Relaxed structures: NaZnH3

In NaZnH3, a fraction x of the Zn atoms was replaced by Hg. Every composition used one cell of 10 atoms with 2 of these sites, and the atoms and the lattice relaxed.

NaHgH3 (Pm-3m), relaxed in PBEsol (VASP):
{"group": "Pm-3m", "cell": {"a": 3.935}, "sites": [["H", "3c", 0, 0.5, 0.5], ["Hg", "1b", 0.5, 0.5, 0.5], ["Na", "1a", 0, 0, 0]]}
